Relaxed surfaces of AgPtAsS2 (Cmc21)

Miller indices refer to the conventional cell with roughly a = 3.9 Å, b = 17.2 Å, c = 6.0 Å. A slab's termination, or an adsorbate's site, needn't be the most stable one. Unless it was free, the lattice is the bulk crystal's, which may come from another functional.

A (130) slab with C added as an adsorbate (6 Ag, 6 As, 1 C, 6 Pt and 12 S atoms), relaxed in RPBE with the first 19 atoms held:
31
Lattice="6.0283 0 0 0 10.4929 0 0 0 22.7977" pbc="T T F"
S 2.422 8.946 5.951
As 0.61 6.023 6.34
S 2.149 3.144 6.522
Ag 0.325 9.96 6.739
Ag 2.962 0.673 6.985
Pt 2.864 6.874 7.008
Pt 5.971 3.818 7.212
S 5.198 7.599 7.16
As 3.589 4.545 7.616
S 5.3 1.463 7.732
S 2.284 6.866 9.323
As 0.561 3.901 9.61
S 2.147 0.825 9.673
Ag 5.818 7.728 9.689
Pt 2.919 4.6 10.084
Pt 5.933 1.575 10.214
S 5.161 5.351 10.624
Ag 2.803 8.941 10.609
As 3.575 2.275 10.688
S 5.317 9.804 10.949
S 2.274 4.842 12.606
As 0.559 1.675 12.708
Pt 2.956 2.435 13.066
S 2.217 9.082 13.057
Ag 5.96 5.663 13.321
Pt 5.848 9.759 13.316
Ag 3.517 6.858 13.416
S 5.165 3.146 13.736
As 3.589 0.222 13.956
C 5.39 7.79 14.018
S 5.805 8.505 15.441

A (130) slab with C added as an adsorbate (6 Ag, 6 As, 1 C, 6 Pt and 12 S atoms), relaxed in RPBE with the first 19 atoms held:
31
Lattice="6.0283 0 0 0 10.4929 0 0 0 22.7977" pbc="T T F"
S 2.422 8.946 5.951
As 0.61 6.023 6.34
S 2.149 3.144 6.522
Ag 0.325 9.96 6.739
Ag 2.962 0.673 6.985
Pt 2.864 6.874 7.008
Pt 5.971 3.818 7.212
S 5.198 7.599 7.16
As 3.589 4.545 7.616
S 5.3 1.463 7.732
S 2.284 6.866 9.323
As 0.561 3.901 9.61
S 2.147 0.825 9.673
Ag 5.818 7.728 9.689
Pt 2.919 4.6 10.084
Pt 5.933 1.575 10.214
S 5.161 5.351 10.624
Ag 2.803 8.941 10.609
As 3.575 2.275 10.688
S 5.165 9.815 10.78
S 2.463 4.697 12.608
As 0.64 1.561 12.692
Pt 5.574 9.747 13.059
Pt 2.987 2.272 13.165
Ag 0.035 5.162 13.157
Ag 3.63 6.641 13.705
S 5.244 2.808 13.991
C 0.566 8.735 14.373
As 3.727 0.362 14.459
S 2.282 8.826 14.648
S 5.854 7.257 14.862

A (130) slab with C added as an adsorbate (6 Ag, 6 As, 1 C, 6 Pt and 12 S atoms), relaxed in RPBE with the first 19 atoms held:
31
Lattice="6.0283 0 0 0 10.4929 0 0 0 22.7977" pbc="T T F"
S 2.422 8.946 5.951
As 0.61 6.023 6.34
S 2.149 3.144 6.522
Ag 0.325 9.96 6.739
Ag 2.962 0.673 6.985
Pt 2.864 6.874 7.008
Pt 5.971 3.818 7.212
S 5.198 7.599 7.16
As 3.589 4.545 7.616
S 5.3 1.463 7.732
S 2.284 6.866 9.323
As 0.561 3.901 9.61
S 2.147 0.825 9.673
Ag 5.818 7.728 9.689
Pt 2.919 4.6 10.084
Pt 5.933 1.575 10.214
S 5.161 5.351 10.624
Ag 2.803 8.941 10.609
As 3.575 2.275 10.688
S 5.305 9.808 10.941
S 2.286 4.684 12.565
As 0.563 1.584 12.692
Pt 2.955 2.324 13.088
S 2.161 9.032 13.089
Ag 5.836 5.281 13.163
Pt 5.8 9.7 13.41
Ag 3.16 6.759 13.497
S 5.152 2.942 13.858
As 3.526 0.148 14.057
C 5.568 8.306 14.588
S 5.454 6.898 15.337

A (130) slab (6 Ag, 6 As, 6 Pt and 12 S atoms), relaxed in RPBE with the first 19 atoms held:
30
Lattice="6.0283 0 0 0 10.4929 0 0 0 22.7977" pbc="T T F"
S 2.422 8.946 5.951
As 0.61 6.023 6.34
S 2.149 3.144 6.522
Ag 0.325 9.96 6.739
Ag 2.962 0.673 6.985
Pt 2.864 6.874 7.008
Pt 5.971 3.818 7.212
S 5.198 7.599 7.16
As 3.589 4.545 7.616
S 5.3 1.463 7.732
S 2.284 6.866 9.323
As 0.561 3.901 9.61
S 2.147 0.825 9.673
Ag 5.818 7.728 9.689
Pt 2.919 4.6 10.084
Pt 5.933 1.575 10.214
S 5.161 5.351 10.624
Ag 2.803 8.941 10.609
As 3.575 2.275 10.688
S 5.303 9.803 10.977
S 2.29 4.714 12.566
As 0.575 1.629 12.683
Pt 2.957 2.357 13.086
S 2.186 9.068 13.138
Ag 5.977 5.498 13.3
Pt 5.882 9.791 13.291
Ag 3.344 6.708 13.562
S 5.162 3.031 13.776
As 3.628 0.152 13.953
S 5.444 7.715 14.347

A (130) slab with CH3 added as an adsorbate (6 Ag, 6 As, 1 C, 3 H, 6 Pt and 12 S atoms), relaxed in RPBE with the first 19 atoms held:
34
Lattice="6.0283 0 0 0 10.4929 0 0 0 22.7977" pbc="T T F"
S 2.422 8.946 5.951
As 0.61 6.023 6.34
S 2.149 3.144 6.522
Ag 0.325 9.96 6.739
Ag 2.962 0.673 6.985
Pt 2.864 6.874 7.008
Pt 5.971 3.818 7.212
S 5.198 7.599 7.16
As 3.589 4.545 7.616
S 5.3 1.463 7.732
S 2.284 6.866 9.323
As 0.561 3.901 9.61
S 2.147 0.825 9.673
Ag 5.818 7.728 9.689
Pt 2.919 4.6 10.084
Pt 5.933 1.575 10.214
S 5.161 5.351 10.624
Ag 2.803 8.941 10.609
As 3.575 2.275 10.688
S 5.292 9.795 10.923
S 2.272 4.639 12.586
As 0.534 1.586 12.71
Pt 2.916 2.351 13.12
S 2.088 8.962 13.113
Pt 5.858 9.725 13.327
Ag 5.981 5.466 13.4
Ag 3.324 6.618 13.642
S 5.134 2.991 13.846
As 3.576 0.069 13.853
S 5.404 7.676 14.455
C 3.268 0.01 15.816
H 2.225 0.272 16.026
H 3.497 9.489 16.162
H 3.949 0.74 16.27

A (130) slab with CH3 added as an adsorbate (6 Ag, 6 As, 1 C, 3 H, 6 Pt and 12 S atoms), relaxed in RPBE with the first 19 atoms held:
34
Lattice="6.0283 0 0 0 10.4929 0 0 0 22.7977" pbc="T T F"
S 2.422 8.946 5.951
As 0.61 6.023 6.34
S 2.149 3.144 6.522
Ag 0.325 9.96 6.739
Ag 2.962 0.673 6.985
Pt 2.864 6.874 7.008
Pt 5.971 3.818 7.212
S 5.198 7.599 7.16
As 3.589 4.545 7.616
S 5.3 1.463 7.732
S 2.284 6.866 9.323
As 0.561 3.901 9.61
S 2.147 0.825 9.673
Ag 5.818 7.728 9.689
Pt 2.919 4.6 10.084
Pt 5.933 1.575 10.214
S 5.161 5.351 10.624
Ag 2.803 8.941 10.609
As 3.575 2.275 10.688
S 5.289 9.783 10.956
S 2.285 4.699 12.541
As 0.585 1.668 12.68
Pt 2.966 2.379 13.11
Ag 5.911 5.373 13.22
S 2.193 9.148 13.196
Pt 5.924 9.906 13.359
Ag 3.177 6.762 13.488
S 5.156 3.019 13.841
As 3.669 0.216 14.01
S 5.421 7.666 14.243
C 5.635 7.723 16.067
H 0.64 8.01 16.297
H 5.428 6.725 16.471
H 4.941 8.454 16.499
